Relaxed structures from a DFT study of SiCl2CH3 adsorbed on Si/Ti-terminated Ti5Si3(0001)

They can include metastable forms and reference structures, such as a clean host or a free molecule. Learned potentials proposed many of the starting structures, and made any amorphous part.

A slab (CCl2H3Si37Ti54, net moment 0.3 μB), relaxed in rev-vdW-DF2 with the first 48 atoms held:
97
Lattice="12.894 0 0 -6.447 11.1665 0 0 0 25" pbc="T T F"
Si 6.447 0.807 6
Si 2.525 1.458 6
Si 10.369 1.458 6
Ti 0 1.858 6
Ti 4.838 2.793 6
Ti 8.056 2.793 6
Si 0 4.529 6
Si 3.922 5.18 6
Si 8.972 5.18 6
Ti 6.447 5.58 6
Ti -1.609 6.515 6
Ti 1.609 6.515 6
Si 6.447 8.251 6
Si -2.525 8.902 6
Si 2.525 8.902 6
Ti 0 9.303 6
Ti -4.838 10.237 6
Ti 4.838 10.237 6
Ti 4.298 0 7.276
Ti 8.596 0 7.276
Ti -2.149 3.722 7.276
Ti 2.149 3.722 7.276
Ti -4.298 7.444 7.276
Ti 4.298 7.444 7.276
Ti 1.609 0.929 8.552
Ti 11.285 0.929 8.552
Ti 6.447 1.864 8.552
Si 3.922 2.264 8.552
Si 8.972 2.264 8.552
Si 0 2.915 8.552
Ti 4.838 4.651 8.552
Ti 8.056 4.651 8.552
Ti 0 5.586 8.552
Si -2.525 5.987 8.552
Si 2.525 5.987 8.552
Si 6.447 6.637 8.552
Ti -1.609 8.373 8.552
Ti 1.609 8.373 8.552
Ti 6.447 9.308 8.552
Si -3.922 9.709 8.552
Si 3.922 9.709 8.552
Si 0 10.36 8.552
Ti 4.298 0 9.829
Ti 8.596 0 9.829
Ti -2.149 3.722 9.829
Ti 2.149 3.722 9.829
Ti -4.298 7.444 9.829
Ti 4.298 7.444 9.829
Ti 4.872 2.813 11.041
Ti 8.029 2.811 11.046
Ti 6.449 5.549 11.047
Si 6.447 0.773 11.134
Si 2.57 1.484 11.122
Si 10.331 1.48 11.112
Ti 0.002 1.827 11.089
Si -0.001 4.502 11.076
Si 3.892 5.197 11.136
Si 9.003 5.198 11.102
Ti -1.579 6.533 11.07
Ti 1.576 6.535 11.07
Si 6.447 8.208 11.112
Si -2.55 8.915 11.077
Si 2.55 8.917 11.082
Ti 0 9.265 11.072
Ti -4.864 10.255 11.087
Ti 4.865 10.254 11.085
Ti -2.124 3.734 12.533
Ti 2.114 3.743 12.533
Ti -4.277 7.458 12.532
Ti 4.276 7.456 12.539
Ti -2.146 11.127 12.532
Ti 2.147 11.141 12.538
Ti 1.606 0.927 13.481
Ti 11.286 0.926 13.472
Si 3.914 2.26 13.548
Ti 8.053 4.649 13.492
Ti -0.003 5.566 13.46
Ti -1.63 8.382 13.461
Ti 1.635 8.388 13.467
Ti 6.446 9.312 13.472
Ti 6.439 1.837 13.597
Si 8.968 2.272 13.584
Ti 4.808 4.659 13.599
Si 6.451 6.631 13.586
Si -0.004 2.873 13.706
Si -2.486 6.009 13.653
Si 2.472 6.017 13.659
Si -3.96 9.727 13.703
Si 3.957 9.729 13.698
Si 0 10.299 13.663
Si 6.544 3.779 15.371
H 8.758 5.053 15.674
Cl 6.403 1.762 16.186
Cl 4.726 4.666 16.186
C 7.964 4.602 16.316
H 8.474 3.856 16.942
H 7.573 5.422 16.933

A slab (CCl2H3Si37Ti54, net moment 2.4 μB), relaxed in rev-vdW-DF2 with the first 48 atoms held:
97
Lattice="12.894 0 0 -6.447 11.1665 0 0 0 25" pbc="T T F"
Si 6.447 0.807 6
Si 2.525 1.458 6
Si 10.369 1.458 6
Ti 0 1.858 6
Ti 4.838 2.793 6
Ti 8.056 2.793 6
Si 0 4.529 6
Si 3.922 5.18 6
Si 8.972 5.18 6
Ti 6.447 5.58 6
Ti -1.609 6.515 6
Ti 1.609 6.515 6
Si 6.447 8.251 6
Si -2.525 8.902 6
Si 2.525 8.902 6
Ti 0 9.303 6
Ti -4.838 10.237 6
Ti 4.838 10.237 6
Ti 4.298 0 7.276
Ti 8.596 0 7.276
Ti -2.149 3.722 7.276
Ti 2.149 3.722 7.276
Ti -4.298 7.444 7.276
Ti 4.298 7.444 7.276
Ti 1.609 0.929 8.552
Ti 11.285 0.929 8.552
Ti 6.447 1.864 8.552
Si 3.922 2.264 8.552
Si 8.972 2.264 8.552
Si 0 2.915 8.552
Ti 4.838 4.651 8.552
Ti 8.056 4.651 8.552
Ti 0 5.586 8.552
Si -2.525 5.987 8.552
Si 2.525 5.987 8.552
Si 6.447 6.637 8.552
Ti -1.609 8.373 8.552
Ti 1.609 8.373 8.552
Ti 6.447 9.308 8.552
Si -3.922 9.709 8.552
Si 3.922 9.709 8.552
Si 0 10.36 8.552
Ti 4.298 0 9.829
Ti 8.596 0 9.829
Ti -2.149 3.722 9.829
Ti 2.149 3.722 9.829
Ti -4.298 7.444 9.829
Ti 4.298 7.444 9.829
Ti -1.585 6.532 11.043
Ti 1.565 6.541 11.046
Ti -0.002 9.273 11.043
Si 6.448 0.766 11.111
Si 2.551 1.469 11.079
Si 10.345 1.472 11.082
Ti 0.002 1.819 11.072
Ti 4.864 2.812 11.089
Ti 8.031 2.808 11.083
Si 0 4.494 11.144
Si 3.872 5.209 11.124
Si 9.008 5.199 11.111
Ti 6.444 5.548 11.089
Si 6.45 8.222 11.078
Si -2.559 8.922 11.08
Si 2.555 8.92 11.144
Ti -4.866 10.254 11.072
Ti 4.873 10.256 11.072
Ti 4.281 0.014 12.532
Ti 8.624 0.013 12.538
Ti 2.148 3.68 12.534
Ti 10.747 3.692 12.538
Ti 4.334 7.466 12.534
Ti 8.575 7.452 12.532
Ti -1.541 8.334 13.406
Ti 1.634 0.92 13.462
Ti 11.261 0.943 13.468
Ti 6.451 1.866 13.471
Ti 8.056 4.646 13.471
Ti 4.836 4.652 13.484
Si 2.529 5.984 13.546
Ti 6.467 9.291 13.462
Ti 0.001 5.553 13.627
Si -2.523 5.99 13.588
Ti 1.639 8.389 13.627
Si -0.002 10.356 13.588
Si 3.963 2.281 13.705
Si 8.937 2.285 13.7
Si 0.004 2.849 13.659
Si 6.453 6.593 13.705
Si -3.929 9.713 13.661
Si 3.982 9.739 13.66
Si -0.123 7.516 15.459
Cl 0.077 5.451 16.176
Cl 1.765 8.375 16.176
H -1.477 9.318 16.548
H -2.353 7.752 16.564
C -1.371 8.232 16.685
H -1.008 8.039 17.706

A slab (CCl2H3Si37Ti54, net moment 2.2 μB), relaxed in rev-vdW-DF2 with the first 48 atoms held:
97
Lattice="12.894 0 0 -6.447 11.1665 0 0 0 25" pbc="T T F"
Si 6.447 0.807 6
Si 2.525 1.458 6
Si 10.369 1.458 6
Ti 0 1.858 6
Ti 4.838 2.793 6
Ti 8.056 2.793 6
Si 0 4.529 6
Si 3.922 5.18 6
Si 8.972 5.18 6
Ti 6.447 5.58 6
Ti -1.609 6.515 6
Ti 1.609 6.515 6
Si 6.447 8.251 6
Si -2.525 8.902 6
Si 2.525 8.902 6
Ti 0 9.303 6
Ti -4.838 10.237 6
Ti 4.838 10.237 6
Ti 4.298 0 7.276
Ti 8.596 0 7.276
Ti -2.149 3.722 7.276
Ti 2.149 3.722 7.276
Ti -4.298 7.444 7.276
Ti 4.298 7.444 7.276
Ti 1.609 0.929 8.552
Ti 11.285 0.929 8.552
Ti 6.447 1.864 8.552
Si 3.922 2.264 8.552
Si 8.972 2.264 8.552
Si 0 2.915 8.552
Ti 4.838 4.651 8.552
Ti 8.056 4.651 8.552
Ti 0 5.586 8.552
Si -2.525 5.987 8.552
Si 2.525 5.987 8.552
Si 6.447 6.637 8.552
Ti -1.609 8.373 8.552
Ti 1.609 8.373 8.552
Ti 6.447 9.308 8.552
Si -3.922 9.709 8.552
Si 3.922 9.709 8.552
Si 0 10.36 8.552
Ti 4.298 0 9.829
Ti 8.596 0 9.829
Ti -2.149 3.722 9.829
Ti 2.149 3.722 9.829
Ti -4.298 7.444 9.829
Ti 4.298 7.444 9.829
Ti -1.574 6.536 11.041
Ti 1.583 6.533 11.046
Ti 0.002 9.271 11.047
Si 6.447 0.764 11.111
Si 2.55 1.472 11.082
Si 10.344 1.471 11.077
Ti 0 1.82 11.073
Ti 4.865 2.809 11.085
Ti 8.03 2.811 11.088
Si 0 4.496 11.134
Si 3.884 5.202 11.112
Si 9.017 5.206 11.123
Ti 6.449 5.549 11.09
Si 6.446 8.224 11.076
Si -2.555 8.919 11.136
Si 2.556 8.92 11.102
Ti -4.871 10.257 11.071
Ti 4.868 10.255 11.07
Ti 4.276 0.012 12.539
Ti 8.617 0.014 12.532
Ti 2.146 3.696 12.538
Ti 10.749 3.682 12.532
Ti 4.324 7.456 12.532
Ti 8.56 7.465 12.533
Ti 1.635 0.943 13.467
Ti 11.264 0.936 13.461
Ti 6.446 1.867 13.472
Ti 4.839 4.649 13.472
Ti 8.054 4.649 13.481
Si -2.533 5.983 13.547
Ti 1.605 8.371 13.491
Ti 6.443 9.289 13.459
Ti -0.007 5.558 13.599
Si 2.522 5.994 13.584
Ti -1.638 8.381 13.599
Si 0.005 10.353 13.587
Si 3.957 2.285 13.698
Si 8.934 2.283 13.703
Si 0.001 2.853 13.664
Si 6.444 6.594 13.707
Si -3.974 9.739 13.66
Si 3.96 9.73 13.653
Si 0.098 7.502 15.373
H 2.313 8.771 15.677
Cl -0.044 5.483 16.186
Cl -1.721 8.386 16.186
C 1.519 8.32 16.32
H 2.027 7.572 16.945
H 1.13 9.141 16.939
